Relaxed point defects in Zr7CdInRh (P4/mmm)

Each is one defect in a periodic cell, named by the atoms that it adds and removes. Nearby atoms may have rearranged, and its site needn't be the most stable one. Unless it was free, the lattice is the bulk crystal's, which may come from another functional.

One In vacancy (Cd10In9Rh10Zr70, net moment 3.3 μB), relaxed in r2SCAN:
99
Lattice="8.9487 -4.4744 0 13.4231 4.4744 0 17.8975 -8.9487 21.238" pbc="T T T"
Zr 4.474 -2.237 0.013
Zr 8.946 -2.238 0.004
Zr 13.421 -2.238 0.014
Zr 2.236 0.002 0.004
Zr 6.713 -0.002 0.014
Zr 11.186 0 0.013
Zr 15.659 0.002 0.014
Zr 20.136 -0.002 0.004
Zr 8.951 2.238 0.014
Zr 13.425 2.238 0.004
Cd 8.949 -4.474 2.224
Cd 13.417 -4.477 2.226
Zr 6.713 -2.239 2.23
Zr 11.184 -2.238 2.23
Zr 15.66 -2.237 2.23
Zr 20.136 -2.236 2.23
Cd 8.951 -0.006 2.226
Cd 13.421 0.006 2.226
Cd 17.903 0.002 2.226
Zr 15.659 2.239 2.23
Zr 15.673 -4.486 4.434
Zr 13.411 -2.25 4.434
Zr 4.474 -2.237 4.434
Zr 17.909 -2.224 4.434
Zr 11.186 0 4.434
Zr 15.647 0.012 4.434
Zr 11.168 -4.48 4.457
Zr 8.954 -2.255 4.457
Zr 22.366 -2.219 4.457
Zr 20.152 0.006 4.457
Zr 15.66 -2.237 6.65
Zr 15.649 -6.696 6.662
In 13.419 -4.476 6.666
In 17.899 -4.478 6.666
In 22.37 -4.47 6.666
Zr 24.62 -2.253 6.662
Zr 11.201 -2.226 6.662
Zr 20.119 -2.248 6.662
In 17.902 0.002 6.666
Zr 13.423 -6.712 8.872
Zr 17.894 -6.701 8.88
Zr 11.196 -4.471 8.88
Zr 15.653 -4.469 8.876
Zr 20.135 -4.474 8.872
Zr 24.616 -4.48 8.876
Zr 13.429 -2.23 8.876
Zr 17.892 -2.244 8.876
Zr 22.375 -2.248 8.88
Zr 20.124 -0.003 8.88
Rh 15.662 -6.714 10.588
Rh 20.132 -6.713 10.588
Rh 24.609 -6.712 10.625
Rh 8.949 -4.474 10.554
Rh 13.415 -4.472 10.604
Rh 17.895 -4.483 10.604
Rh 22.375 -4.466 10.604
Rh 26.855 -4.477 10.604
Rh 20.137 -2.236 10.588
Rh 24.608 -2.235 10.588
Zr 20.131 -8.95 12.342
Zr 13.423 -6.712 12.344
Zr 17.899 -6.715 12.342
Zr 22.366 -6.711 12.344
Zr 26.852 -6.712 12.344
Zr 15.66 -4.48 12.344
Zr 20.135 -4.474 12.344
Zr 24.61 -4.469 12.344
Zr 29.087 -4.473 12.342
Zr 22.371 -2.233 12.342
In 17.897 -8.949 14.564
In 22.373 -8.949 14.564
Zr 15.661 -6.713 14.569
Zr 20.133 -6.712 14.569
Zr 24.609 -6.712 14.561
Zr 29.085 -6.711 14.569
In 17.898 -4.473 14.564
In 22.372 -4.476 14.564
In 26.845 -4.474 14.564
Zr 24.608 -2.236 14.569
Zr 22.372 -11.186 16.811
Zr 20.136 -8.949 16.809
Zr 24.609 -8.946 16.812
Zr 29.083 -8.949 16.811
Zr 17.897 -6.71 16.809
Zr 22.374 -6.712 16.812
Zr 26.844 -6.711 16.812
Zr 31.321 -6.713 16.809
Zr 24.609 -4.477 16.812
Zr 29.082 -4.474 16.809
Zr 24.609 -11.186 19.03
Cd 17.897 -8.949 19.032
Cd 22.373 -8.948 19.036
Cd 26.846 -8.948 19.036
Cd 31.321 -8.95 19.036
Zr 20.134 -6.711 19.03
Zr 24.609 -6.712 19.037
Zr 29.084 -6.712 19.03
Zr 33.558 -6.711 19.03
Cd 26.845 -4.475 19.036
